Relaxed structures from a DFT study of a free-standing (211) film of 5 cation layers cut from antipolar orthorhombic (Pbca) HfO2; indexed on a 10.0 × 5.2 × 5.0 Å cell, bare

They can include metastable forms, forms that only their symmetry keeps from distorting, and reference structures, such as a clean host or a free molecule. Many lattices were held, and may come from another functional. Learned potentials proposed many of the starting structures, and made any amorphous part.

A film (40 Hf and 80 O atoms), relaxed in r2SCAN+rVV10:
120
Lattice="7.2538 0 0 0.2457 12.3323 0 0 0 28.1" pbc="T T F"
O 5.13 8.314 7.003
O 4.22 3.342 7.241
O 2.359 9.578 7.203
O 3.232 6.144 7.285
O 6.989 0.197 7.398
O 6.925 5.895 7.449
O 3.537 12.28 7.508
O 1.381 3.204 7.911
O 6.983 10.065 7.931
Hf 4.901 5.065 8.024
Hf 1.571 11.197 7.993
Hf 6.71 7.948 8.122
Hf 3.482 8.221 8.106
Hf 3.227 1.904 8.204
Hf 1.565 5.316 8.203
Hf 5.466 11.446 8.241
Hf 7.083 1.941 8.493
O 1.523 7.383 8.733
O 5.101 1.188 8.797
O 1.493 0.879 9.092
O 5.216 6.913 9.133
O 4.294 10.006 9.105
O 6.098 3.771 9.157
O 3.285 4.837 9.424
O 1.617 10.544 9.886
O 0.705 5.441 10.133
O 6.966 8.401 10.197
O 6.19 11.641 10.152
O 3.381 2.278 10.271
O 3.365 8.043 10.403
O 6.993 1.894 10.574
Hf 1.468 7.252 10.893
O 3.547 12.177 10.913
Hf 5 1.046 10.984
Hf 3.367 10.132 11.006
Hf 6.843 4.02 11.094
Hf 1.668 1.172 11.201
Hf 5.317 7.389 11.16
Hf 3.473 4.154 11.313
Hf 7.251 10.284 11.263
O 5.195 5.352 11.385
O 1.52 3.273 11.681
O 5.322 9.518 11.738
O 5.139 2.917 11.972
O 1.707 9.132 11.974
O 2.512 5.917 12.075
O 0.823 12.047 12.098
O 7.07 7.061 12.315
O 5.169 0.234 12.835
O 2.499 1.437 13.1
O 4.354 7.628 13.075
O 3.485 10.535 13.133
O 7.108 4.391 13.22
O 7.131 10.14 13.408
O 3.456 4.036 13.51
O 7.043 1.954 13.815
Hf 1.5 3.172 13.908
Hf 5.192 9.382 13.882
Hf 3.325 6.133 14.004
Hf 7.121 12.268 14.02
Hf 5.394 3.325 14.096
Hf 1.843 9.522 14.08
Hf 3.527 0.076 14.218
Hf 7.219 6.285 14.192
O 1.676 7.504 14.284
O 5.263 5.421 14.59
O 1.834 11.651 14.692
O 1.612 5.067 14.88
O 4.365 1.83 15.025
O 6.22 8.02 15
O 5.479 11.256 14.967
O 3.55 9.224 15.265
O 1.649 2.398 15.785
O 6.207 3.541 16.025
O 0.888 9.743 16.002
O 7.011 0.326 16.126
O 3.58 6.541 16.128
O 7.199 6.184 16.418
O 3.643 12.272 16.362
O 3.524 4.106 16.715
Hf 5.246 5.304 16.787
Hf 1.714 11.506 16.836
Hf 3.402 2.069 16.94
Hf 7.051 8.286 16.899
Hf 1.876 5.438 17.006
Hf 3.719 8.412 17.116
Hf 5.597 11.659 17.095
Hf 7.251 2.206 17.207
O 5.418 9.614 17.187
O 1.725 7.564 17.526
O 5.353 1.415 17.697
O 5.337 7.18 17.829
O 1.752 1.057 17.903
O 2.775 10.15 17.948
O 0.759 4.018 17.967
O 7.347 11.246 18.214
O 5.433 4.621 18.676
O 2.621 5.687 18.943
O 3.503 2.545 18.967
O 7.226 8.579 19.008
O 4.67 11.784 18.995
O 3.618 8.271 19.302
O 7.195 2.075 19.366
Hf 1.635 7.517 19.607
Hf 7.153 4.142 19.898
Hf 5.492 7.554 19.896
Hf 3.498 10.345 19.859
Hf 5.237 1.238 19.994
Hf 2.008 1.51 19.978
Hf 3.817 4.394 20.076
Hf 7.393 10.594 20.107
O 7.337 6.254 20.189
O 1.982 11.726 20.168
O 5.428 9.511 20.592
O 1.793 3.563 20.651
O 1.73 9.262 20.702
O 5.486 3.315 20.815
O 4.498 6.116 20.86
O 6.605 12.213 20.897
O 3.589 1.145 21.097
